Relaxed structures from a DFT study of these cases:
- an O vacancy with added H near the interface of amorphous HfO2 on amorphous In3GaZn2O8
- an O vacancy near the interface of amorphous HfO2 on amorphous In3GaZn2O8

They can include metastable forms and reference structures, such as a clean host or a free molecule. Learned potentials proposed many of the starting structures, and made any amorphous part.

A periodic cell (Ga10HHf40In30O159Zn20, charge +1), relaxed in r2SCAN:
260
Lattice="11 0 0 0 11 0 0 0 26.6804" pbc="T T T"
O 4.355 5.735 0.336
In 1.729 9.252 0.284
O 5.074 10.995 0.521
Ga 0.845 4.076 0.747
O 3.483 8.258 0.733
O 10.514 5.387 0.912
In 9.633 1.827 0.959
Zn 5.072 1.865 1.083
O 0.41 7.779 1.132
O 7.004 5.293 1.435
Zn 6.912 7.387 1.433
O 7.427 9.649 1.488
O 8.861 7.338 1.591
In 9.63 9.383 1.808
O 0.583 2.608 1.915
O 0.716 10.2 1.932
In 1.877 0.948 2.023
O 1.945 5.04 1.994
In 4.863 9.503 1.977
In 3.665 6.496 2.116
Zn 7.229 0.402 2.301
In 8.887 5.26 2.339
O 3.572 2.156 2.418
Ga 0.741 6.451 2.412
O 9.245 0.399 2.488
O 6.422 2.259 2.515
Zn 5.931 4.109 2.471
O 9.143 3.194 2.763
O 5.391 7.604 2.768
O 3.136 10.403 2.966
Zn 3.028 3.79 3.309
O 2.127 7.326 3.307
O 4.6 5.014 3.479
O 5.795 10.698 3.56
O 10.519 5.904 3.671
Zn 4.269 0.869 3.825
In 1.564 9.232 3.757
O 10.285 9.082 3.909
Zn 7.757 2.42 3.962
In 10.988 3.403 3.979
O 7.9 5.628 4.233
O 0.697 1.289 4.26
In 9.965 0.124 4.528
In 5.771 6.582 4.666
In 9.248 7.37 4.682
O 1.858 3.907 4.819
O 8.022 0.681 4.949
O 7.287 8.09 4.901
In 6.648 9.94 5.346
O 3.505 1.361 5.471
O 9.796 3.667 5.65
O 7.057 3.089 5.663
O 3.858 6.901 5.736
Ga 8.087 4.649 5.843
O 1.872 9.213 5.822
In 1.545 1.276 6.228
In 2.608 5.259 6.221
O 6.312 5.481 6.342
O 4.753 9.707 6.371
O 10.697 0.079 6.534
O 9.903 7.964 6.557
Ga 3.39 8.444 6.611
Zn 5.488 3.581 6.838
Ga 4.251 0.423 6.882
In 7.636 1.444 6.955
Zn 0.314 9.206 6.985
O 7.484 10.371 7.22
O 5.569 1.569 7.405
O 8.803 5.348 7.439
O 3.805 4.19 7.488
O 1.013 5.558 7.473
In 10.559 4.013 7.673
O 2.719 0.352 7.873
O 0.848 2.311 7.944
Ga 9.144 7.088 7.941
O 9.077 2.34 8.093
Zn 6.437 6.051 8.134
O 2.942 8.092 8.407
In 10.321 0.604 8.582
O 7.541 7.593 8.745
O 6.347 4.06 8.772
O 0.51 9.77 8.884
Zn 1.421 6.704 9.001
In 7.039 9.711 9.106
O 10.402 7.039 9.291
Zn 5.409 1.331 9.407
Zn 2.108 2.032 9.39
In 4.341 4.454 9.522
In 2.63 9.915 9.491
O 4.944 10.404 9.604
O 7.275 1.213 9.724
O 5.314 6.413 9.726
In 8.017 3.366 9.757
O 10.032 4.266 9.805
O 9.067 10.065 9.757
O 3.983 2.456 9.9
O 2.681 5.631 10.231
Ga 10.511 8.809 10.275
O 10.407 1.267 10.539
In 3.76 7.334 10.746
O 1.319 7.95 10.744
O 2.28 0.513 10.752
Ga 9.79 5.93 10.804
In 6.982 7.085 10.995
O 7.984 5.289 11.132
O 1.651 3.003 11.217
O 6.619 9.109 11.154
In 8.522 0.61 11.276
O 9.156 7.684 11.332
In 10.593 3.103 11.605
O 3.506 9.169 11.595
Ga 5.124 10.143 11.568
O 8.44 2.752 11.83
Zn 0.731 0.426 11.866
In 3.562 1.94 11.95
In 2.122 4.809 12.134
O 10.816 9.71 12.081
O 5.434 0.901 12.245
O 4.109 4.048 12.163
O 10.892 5.265 12.179
O 5.227 6.788 12.434
Zn 7.598 4.221 12.847
In 1.344 8.352 12.798
O 8.053 10.7 13.046
In 9.11 8.804 13.1
O 10.76 1.546 13.185
Ga 5.321 5.028 13.155
O 2.191 6.46 13.471
O 2.594 0.978 13.572
O 5.196 9.848 13.662
O 10.664 7.559 13.918
Zn 5.78 7.997 13.904
H 9.573 3.385 14.015
O 1.206 3.881 13.964
O 7.653 7.66 13.981
Hf 6.361 0.406 14.2
O 9.23 4.273 14.224
Zn 3.38 10.352 14.333
Hf 0.112 5.649 14.351
Zn 9.782 0.67 14.73
Hf 1.188 2.01 14.7
O 2.275 8.747 14.692
O 4.438 5.277 14.883
O 5.24 2.006 15.034
Hf 3.133 6.926 15.34
O 8.066 0.399 15.415
O 0.482 10.912 15.376
Zn 8.26 6.787 15.528
O 4.882 7.954 15.649
O 10.427 2.413 15.695
Hf 5.759 3.918 15.789
O 1.505 5.848 15.948
O 9.921 5.858 16.052
O 5.801 10.791 16.15
O 2.487 2.422 16.218
O 7.474 2.807 16.332
O 6.993 5.421 16.328
O 3.099 10.753 16.287
Hf 9.242 3.86 16.485
Hf 1.378 9.72 16.667
Hf 4.33 1.236 16.821
O 7.631 7.952 17.02
Hf 5.785 8.945 17.168
Hf 7.78 0.939 17.321
O 4.697 3.461 17.334
O 2.499 7.82 17.293
O 10.776 8.257 17.362
O 0.117 4.147 17.621
Hf 0.706 6.457 17.747
O 9.474 10.703 17.669
Hf 1.984 3.335 17.911
O 9.229 2.118 18.236
O 8.63 4.685 18.226
O 5.931 1.296 18.295
Hf 7.073 6.041 18.321
Hf 9.028 8.821 18.33
O 5.306 7.391 18.401
O 4.483 9.897 18.509
O 7.207 10.035 18.487
O 1.287 10.667 18.459
O 3.37 1.914 18.652
O 2.205 5.172 18.757
O 0.89 2.133 19.107
Hf 10.486 0.568 19.23
O 5.988 4.83 19.325
Hf 3.612 8.141 19.378
Hf 5.251 3.012 19.463
Hf 10.048 3.688 19.464
O 10.68 5.874 19.529
O 8.332 7.198 19.478
O 1.483 7.692 19.707
O 10.018 9.478 19.984
Hf 5.896 10.69 20.025
Hf 2.509 0.673 20.069
O 6.838 2.452 20.504
O 4.52 1.036 20.709
O 9.833 1.939 20.706
O 8.714 4.51 20.746
Hf 1.529 5.767 20.685
O 3.621 6.584 20.68
O 2.713 9.699 20.715
O 5.081 9.032 20.898
O 0.644 0.178 20.994
O 0.499 3.98 21.043
O 4.296 3.694 21.147
Hf 9.287 6.361 21.151
Hf 0.703 9.072 21.191
O 7.337 10.65 21.362
O 2.304 1.916 21.701
O 0.106 6.982 21.886
Hf 7.49 3.487 22.013
Hf 0.323 2.125 22.096
O 8.028 7.625 22.094
Hf 4.404 5.496 22.242
O 6.417 5.207 22.391
O 2.261 5.632 22.566
Hf 3.91 9.128 22.593
Hf 4.152 2.141 22.656
Hf 8.209 9.54 22.669
O 1.967 8.562 22.815
O 10.227 9.406 22.788
O 4.206 0.025 23.109
O 8.865 5.377 23.09
O 6.192 2.352 23.251
O 8.905 2.612 23.277
O 4.811 7.369 23.278
O 4.04 4.043 23.633
O 0.612 0.666 23.728
O 0.448 3.241 23.815
Hf 7.265 6.596 23.816
Hf 1.357 6.876 23.854
O 7.279 8.656 24.269
O 8.624 10.927 24.252
Hf 9.739 4.198 24.544
O 3.216 1.822 24.554
Hf 7.528 1.703 24.69
Hf 10.512 10.243 24.699
O 6.138 0.188 24.93
O 10.934 5.906 24.911
O 3.749 9.193 24.856
O 5.76 5.788 25.001
O 2.81 6.305 25.067
O 0.594 8.501 25.247
Hf 4.131 0.111 25.268
Hf 1.185 1.883 25.281
O 8.053 3.513 25.488
O 8.403 6.275 25.505
Hf 3.874 4.308 25.607
Hf 4.495 7.381 25.606
Hf 7.288 9.892 26.092
O 10.853 0.555 26.208
O 10.608 3.115 26.199
O 9.295 9.149 26.224
O 5.306 3.132 26.348
O 2.18 3.503 26.285
Zn 6.77 4.686 26.31
Hf 10.033 7.11 26.364
O 2.394 0.307 26.52
O 7.939 0.961 26.644
O 6.055 8.283 26.564

A periodic cell (Ga10HHf40In30O159Zn20, charge +2, net moment 1 μB), relaxed in r2SCAN:
260
Lattice="11 0 0 0 11 0 0 0 26.6804" pbc="T T T"
O 4.353 5.729 0.343
In 1.73 9.253 0.291
O 5.077 10.99 0.526
O 3.481 8.253 0.741
Ga 0.847 4.076 0.751
O 10.517 5.386 0.915
In 9.635 1.826 0.959
Zn 5.062 1.865 1.073
O 0.411 7.778 1.14
O 6.994 5.293 1.438
Zn 6.913 7.39 1.44
O 7.433 9.638 1.49
O 8.864 7.334 1.604
In 9.634 9.382 1.81
O 0.576 2.611 1.918
O 0.718 10.197 1.941
In 1.869 0.948 2.035
O 1.942 5.031 2.013
In 4.858 9.497 1.98
In 3.661 6.489 2.122
Zn 7.228 0.403 2.271
In 8.88 5.256 2.329
O 3.563 2.161 2.406
Ga 0.738 6.447 2.417
O 9.245 0.398 2.486
O 6.399 2.251 2.519
Zn 5.917 4.105 2.464
O 9.131 3.192 2.757
O 5.388 7.598 2.776
O 3.139 10.404 2.974
Zn 3.018 3.781 3.322
O 2.125 7.314 3.321
O 4.59 5.005 3.489
O 5.803 10.692 3.552
O 10.521 5.88 3.676
Zn 4.292 0.883 3.795
In 1.573 9.225 3.762
Zn 7.751 2.404 3.944
O 10.292 9.077 3.914
In 10.972 3.419 3.965
O 0.696 1.299 4.245
O 7.897 5.625 4.227
In 9.975 0.124 4.519
In 5.773 6.567 4.66
In 9.249 7.364 4.67
O 8.029 0.671 4.937
O 1.849 3.861 4.851
O 7.286 8.071 4.925
In 6.652 9.93 5.329
O 3.521 1.393 5.438
O 7.049 3.077 5.645
O 9.784 3.657 5.65
Ga 8.078 4.639 5.828
O 3.868 6.883 5.758
O 1.883 9.183 5.832
In 1.552 1.367 6.195
In 2.607 5.248 6.216
O 6.299 5.457 6.336
O 4.754 9.713 6.369
O 10.722 0.098 6.526
O 9.9 7.97 6.549
Ga 3.407 8.437 6.605
Ga 4.25 0.44 6.835
Zn 5.477 3.566 6.809
In 7.639 1.435 6.923
Zn 0.31 9.217 6.961
O 7.49 10.366 7.204
O 5.574 1.56 7.402
O 8.783 5.354 7.428
O 3.795 4.159 7.481
O 1 5.552 7.46
In 10.531 4.018 7.665
O 2.72 0.414 7.836
O 0.834 2.335 7.946
Ga 9.118 7.102 7.919
O 9.063 2.323 8.091
Zn 6.454 6.034 8.12
O 2.976 8.105 8.43
In 10.333 0.599 8.566
O 7.522 7.602 8.741
O 6.353 4.044 8.768
O 0.53 9.761 8.875
Zn 1.36 6.657 8.997
In 7.038 9.742 9.093
O 10.362 7.028 9.28
Zn 5.394 1.313 9.391
Zn 2.112 2.071 9.374
In 2.637 9.991 9.424
In 4.357 4.439 9.501
O 4.896 10.393 9.611
O 7.259 1.143 9.725
In 8.005 3.31 9.738
O 5.324 6.4 9.719
O 9.085 10.042 9.743
O 9.994 4.262 9.813
O 3.989 2.452 9.912
O 2.694 5.604 10.197
Ga 10.521 8.792 10.257
O 10.394 1.258 10.529
In 3.707 7.402 10.516
O 2.269 0.527 10.742
O 1.292 7.86 10.717
Ga 9.775 5.926 10.802
In 6.979 7.126 10.968
O 6.622 9.151 11.141
O 1.656 3.013 11.205
O 7.937 5.297 11.152
In 8.522 0.558 11.273
O 9.143 7.671 11.336
In 10.592 3.082 11.599
O 3.476 9.128 11.591
Ga 5.094 10.127 11.577
O 8.413 2.719 11.807
Zn 0.723 0.408 11.855
In 3.551 1.919 11.946
In 2.104 4.826 12.095
O 10.852 9.676 12.056
O 4.136 4.037 12.155
O 10.866 5.243 12.181
O 5.423 0.893 12.253
O 5.302 6.83 12.442
Zn 7.756 4.268 12.79
In 1.411 8.331 12.753
In 9.161 8.784 13.11
O 8.093 10.686 13.076
O 10.763 1.535 13.167
Ga 5.148 5.151 13.152
O 2.228 6.437 13.471
O 2.592 0.977 13.574
O 5.187 9.843 13.649
O 1.215 3.876 13.943
O 10.722 7.546 13.9
Zn 5.833 8.028 13.935
O 7.696 7.658 14.005
H 9.545 3.377 14.103
Hf 6.356 0.406 14.206
O 9.167 4.272 14.224
Zn 3.379 10.358 14.346
Hf 0.145 5.645 14.359
Zn 9.76 0.668 14.708
Hf 1.177 2.007 14.701
O 2.278 8.75 14.679
O 4.478 5.272 14.889
O 5.259 2.027 15.04
O 8.048 0.435 15.43
Hf 3.123 6.983 15.367
O 0.462 10.931 15.381
O 10.396 2.448 15.647
Zn 8.289 6.797 15.561
O 4.899 7.946 15.656
Hf 5.753 3.904 15.859
O 1.527 5.841 15.952
O 9.946 5.853 16.047
O 5.768 10.778 16.127
O 2.476 2.416 16.218
O 7.012 5.418 16.328
O 3.077 10.749 16.29
O 7.462 2.822 16.372
Hf 9.232 3.878 16.516
Hf 1.346 9.732 16.685
Hf 4.311 1.218 16.833
O 7.634 7.954 17.036
Hf 5.789 8.953 17.184
Hf 7.788 0.952 17.344
O 2.486 7.839 17.273
O 4.652 3.473 17.358
O 10.768 8.256 17.367
O 0.124 4.145 17.621
O 9.477 10.712 17.682
Hf 0.71 6.454 17.755
Hf 1.995 3.338 17.918
O 9.241 2.137 18.23
O 8.645 4.712 18.243
O 5.926 1.301 18.288
Hf 7.078 6.056 18.334
Hf 9.03 8.829 18.349
O 5.306 7.397 18.407
O 4.484 9.909 18.508
O 7.205 10.046 18.485
O 1.28 10.673 18.466
O 3.368 1.895 18.65
O 2.209 5.179 18.756
O 0.897 2.141 19.117
Hf 10.489 0.577 19.246
O 5.994 4.819 19.305
Hf 3.623 8.152 19.407
Hf 5.251 3.007 19.485
Hf 10.064 3.699 19.48
O 10.688 5.879 19.533
O 8.333 7.207 19.493
O 1.496 7.699 19.705
O 10.023 9.486 19.992
Hf 5.896 10.696 20.036
Hf 2.51 0.679 20.088
O 6.845 2.448 20.506
O 4.523 1.043 20.716
O 9.836 1.949 20.711
Hf 1.538 5.774 20.694
O 3.63 6.585 20.688
O 2.713 9.707 20.725
O 8.719 4.513 20.75
O 5.075 9.034 20.897
O 0.643 0.183 21.004
O 0.506 3.988 21.051
O 4.3 3.698 21.154
Hf 9.291 6.364 21.168
Hf 0.705 9.075 21.204
O 7.341 10.645 21.362
O 2.306 1.921 21.713
O 0.114 6.988 21.886
Hf 7.498 3.486 22.021
Hf 0.324 2.128 22.113
O 8.031 7.627 22.104
Hf 4.409 5.501 22.26
O 6.422 5.205 22.394
O 2.265 5.638 22.572
Hf 3.91 9.13 22.612
Hf 4.155 2.145 22.672
Hf 8.211 9.541 22.679
O 1.969 8.565 22.822
O 10.229 9.407 22.795
O 4.207 0.028 23.115
O 8.868 5.377 23.096
O 6.197 2.353 23.254
O 8.912 2.612 23.283
O 4.817 7.372 23.282
O 4.041 4.044 23.639
O 0.613 0.668 23.735
O 0.456 3.245 23.823
Hf 7.267 6.596 23.825
Hf 1.36 6.877 23.865
O 7.281 8.656 24.276
O 8.626 10.928 24.26
O 3.221 1.824 24.564
Hf 9.743 4.197 24.552
Hf 7.528 1.703 24.699
Hf 10.514 10.243 24.708
O 6.139 0.187 24.934
O 10.935 5.908 24.915
O 3.752 9.191 24.861
O 5.758 5.787 25.004
O 2.812 6.303 25.073
Hf 4.133 0.11 25.277
Hf 1.19 1.882 25.291
O 0.598 8.501 25.253
O 8.057 3.511 25.496
O 8.403 6.273 25.513
Hf 3.876 4.304 25.614
Hf 4.495 7.378 25.616
Hf 7.288 9.887 26.096
O 10.856 0.553 26.217
O 10.611 3.113 26.201
O 9.297 9.146 26.227
O 5.314 3.128 26.342
O 2.182 3.502 26.294
Zn 6.774 4.686 26.312
Hf 10.035 7.11 26.369
O 2.395 0.306 26.524
O 6.054 8.28 26.57
O 7.934 0.958 26.656

A periodic cell (Ga10HHf40In30O159Zn20, charge +2, net moment 1 μB), relaxed in r2SCAN:
260
Lattice="11 0 0 0 11 0 0 0 26.6804" pbc="T T T"
O 4.342 5.739 0.334
In 1.724 9.261 0.284
O 5.074 10.997 0.521
Ga 0.841 4.083 0.747
O 3.476 8.262 0.736
O 10.513 5.395 0.908
In 9.631 1.831 0.956
Zn 5.066 1.871 1.069
O 0.405 7.788 1.135
O 6.993 5.299 1.435
Zn 6.911 7.396 1.432
O 7.427 9.646 1.486
O 8.86 7.342 1.6
In 9.633 9.387 1.806
O 0.576 2.616 1.913
O 0.719 10.204 1.938
In 1.872 0.955 2.03
O 1.94 5.039 2.005
In 4.86 9.504 1.978
In 3.662 6.497 2.119
Zn 7.227 0.405 2.279
In 8.881 5.263 2.326
O 3.567 2.165 2.405
Ga 0.738 6.456 2.41
O 9.245 0.402 2.483
O 6.403 2.256 2.517
Zn 5.921 4.108 2.464
O 9.135 3.198 2.755
O 5.389 7.605 2.772
O 3.142 10.412 2.97
Zn 3.02 3.79 3.309
O 2.125 7.322 3.314
O 4.594 5.012 3.483
O 5.806 10.696 3.557
O 10.523 5.888 3.671
Zn 4.293 0.887 3.796
In 1.577 9.233 3.759
Zn 7.757 2.409 3.942
O 10.296 9.083 3.91
In 10.98 3.421 3.964
O 0.705 1.3 4.244
O 7.904 5.629 4.226
In 9.982 0.128 4.516
In 5.781 6.573 4.657
In 9.255 7.37 4.669
O 1.857 3.868 4.84
O 8.037 0.677 4.939
O 7.294 8.078 4.923
In 6.663 9.937 5.335
O 3.53 1.386 5.446
O 7.06 3.082 5.643
O 9.795 3.655 5.649
O 3.873 6.883 5.748
Ga 8.092 4.643 5.826
O 1.897 9.192 5.83
In 1.564 1.347 6.198
In 2.618 5.246 6.211
O 6.313 5.463 6.334
O 4.769 9.709 6.375
O 10.732 0.093 6.522
O 9.916 7.971 6.547
Ga 3.417 8.434 6.605
Ga 4.266 0.435 6.843
Zn 5.494 3.57 6.809
In 7.658 1.448 6.926
Zn 0.328 9.215 6.964
O 7.507 10.376 7.211
O 5.592 1.562 7.399
O 8.801 5.351 7.428
O 3.811 4.162 7.476
O 1.019 5.537 7.466
In 10.544 4.007 7.671
O 2.741 0.4 7.851
O 0.853 2.323 7.946
Ga 9.147 7.092 7.918
O 9.076 2.329 8.101
Zn 6.471 6.03 8.121
O 2.991 8.088 8.426
In 10.342 0.602 8.56
O 7.548 7.591 8.742
O 6.374 4.049 8.776
O 0.548 9.765 8.877
Zn 1.402 6.648 8.997
In 7.063 9.719 9.092
O 10.399 7.022 9.274
Zn 5.426 1.314 9.383
Zn 2.135 2.055 9.37
In 2.671 9.959 9.433
In 4.371 4.443 9.494
O 4.956 10.389 9.608
O 5.334 6.406 9.715
O 9.1 10.047 9.741
O 7.285 1.19 9.756
In 8.02 3.325 9.784
O 10.021 4.249 9.821
O 4.013 2.451 9.9
O 2.708 5.583 10.225
Ga 10.538 8.783 10.24
O 10.415 1.262 10.522
In 3.722 7.369 10.582
O 2.313 0.512 10.741
O 1.333 7.871 10.713
Ga 9.8 5.907 10.792
In 6.992 7.101 10.963
O 1.684 2.988 11.226
O 7.962 5.276 11.178
O 6.68 9.144 11.163
In 8.544 0.567 11.276
O 9.158 7.649 11.309
In 10.623 3.068 11.642
O 3.522 9.138 11.58
Ga 5.143 10.12 11.572
Zn 0.733 0.365 11.779
In 3.599 1.914 11.928
O 8.471 2.726 11.866
O 10.851 9.649 12.046
In 2.12 4.796 12.137
O 5.471 0.89 12.249
O 4.154 4.02 12.184
O 10.885 5.237 12.183
O 5.311 6.814 12.431
In 1.382 8.289 12.76
Zn 7.973 4.322 12.902
In 9.146 8.743 13.076
O 8.185 10.706 13.108
O 10.822 1.451 13.15
Ga 5.2 5.13 13.158
O 2.271 6.437 13.451
O 2.686 0.969 13.588
O 5.226 9.844 13.644
O 10.698 7.515 13.903
Zn 5.817 8.01 13.936
O 1.156 3.816 13.957
O 7.681 7.68 14.018
Hf 6.355 0.43 14.218
O 9.166 4.599 14.377
Hf 0.052 5.596 14.379
Zn 3.425 10.296 14.358
Zn 9.72 0.504 14.563
Hf 1.25 1.894 14.645
H 9.93 2.893 14.635
O 2.244 8.755 14.665
O 4.488 5.297 14.894
O 5.245 2.04 15.04
O 8.037 0.452 15.433
Hf 3.093 6.967 15.351
O 0.441 10.993 15.404
O 10.222 2.482 15.471
Zn 8.321 6.809 15.548
O 4.861 7.967 15.645
Hf 5.736 3.914 15.851
O 1.52 5.807 15.935
O 5.739 10.792 16.117
O 2.431 2.402 16.213
O 9.999 5.994 16.235
O 7.066 5.397 16.342
O 3.056 10.759 16.274
O 7.43 2.835 16.375
Hf 9.111 4.018 16.527
Hf 1.333 9.734 16.704
Hf 4.29 1.23 16.835
O 7.602 7.963 17.033
O 2.434 7.861 17.247
Hf 5.763 8.969 17.17
Hf 7.779 0.973 17.342
O 4.621 3.481 17.34
O 10.757 8.323 17.376
O 0.059 4.08 17.559
Hf 0.633 6.462 17.69
O 9.458 10.725 17.681
Hf 1.95 3.349 17.899
O 9.232 2.143 18.212
O 5.905 1.315 18.282
O 8.59 4.723 18.288
Hf 7.031 6.099 18.34
Hf 9.002 8.849 18.346
O 5.274 7.414 18.394
O 4.459 9.927 18.496
O 7.181 10.063 18.477
O 1.272 10.685 18.47
O 3.342 1.915 18.643
O 2.148 5.185 18.724
O 0.876 2.151 19.12
Hf 10.467 0.583 19.249
O 5.948 4.843 19.287
Hf 3.591 8.176 19.41
Hf 5.225 3.023 19.474
Hf 10.046 3.696 19.47
O 10.665 5.882 19.499
O 8.306 7.223 19.493
O 1.48 7.733 19.723
O 9.995 9.505 19.993
Hf 5.873 10.708 20.028
Hf 2.49 0.703 20.089
O 6.825 2.476 20.493
O 4.505 1.059 20.708
O 9.81 1.956 20.703
Hf 1.514 5.792 20.661
O 3.613 6.583 20.654
O 2.699 9.733 20.731
O 8.717 4.514 20.761
O 5.051 9.042 20.885
O 0.623 0.199 21.004
O 0.483 3.999 21.039
O 4.28 3.708 21.147
Hf 9.273 6.37 21.159
Hf 0.687 9.09 21.203
O 7.314 10.654 21.359
O 2.287 1.937 21.716
O 0.09 6.996 21.87
Hf 7.48 3.499 22.018
Hf 0.302 2.146 22.108
O 8.018 7.636 22.099
Hf 4.388 5.515 22.243
O 6.404 5.219 22.383
O 2.247 5.653 22.546
Hf 3.892 9.147 22.61
Hf 4.141 2.16 22.667
Hf 8.196 9.552 22.673
O 1.953 8.575 22.819
O 10.213 9.414 22.794
O 4.196 0.043 23.111
O 8.851 5.389 23.095
O 6.184 2.363 23.25
O 8.903 2.623 23.275
O 4.796 7.384 23.268
O 4.026 4.06 23.629
O 0.598 0.681 23.731
O 0.445 3.258 23.819
Hf 7.255 6.606 23.82
Hf 1.348 6.881 23.851
O 7.267 8.667 24.27
O 8.616 10.938 24.254
Hf 9.732 4.208 24.547
O 3.213 1.839 24.562
Hf 7.519 1.713 24.694
Hf 10.503 10.252 24.704
O 6.131 0.198 24.929
O 10.924 5.917 24.907
O 3.742 9.204 24.856
O 5.747 5.798 24.997
O 2.802 6.312 25.059
O 0.588 8.509 25.248
Hf 4.126 0.123 25.273
Hf 1.179 1.891 25.286
O 8.045 3.523 25.488
O 8.392 6.287 25.511
Hf 3.867 4.312 25.605
Hf 4.483 7.388 25.611
Hf 7.278 9.898 26.093
O 10.85 0.559 26.214
O 10.601 3.121 26.197
O 9.287 9.155 26.223
O 5.305 3.138 26.338
O 2.172 3.514 26.286
Zn 6.764 4.699 26.307
Hf 10.028 7.119 26.362
O 2.39 0.317 26.52
O 7.929 0.968 26.649
O 6.046 8.287 26.564
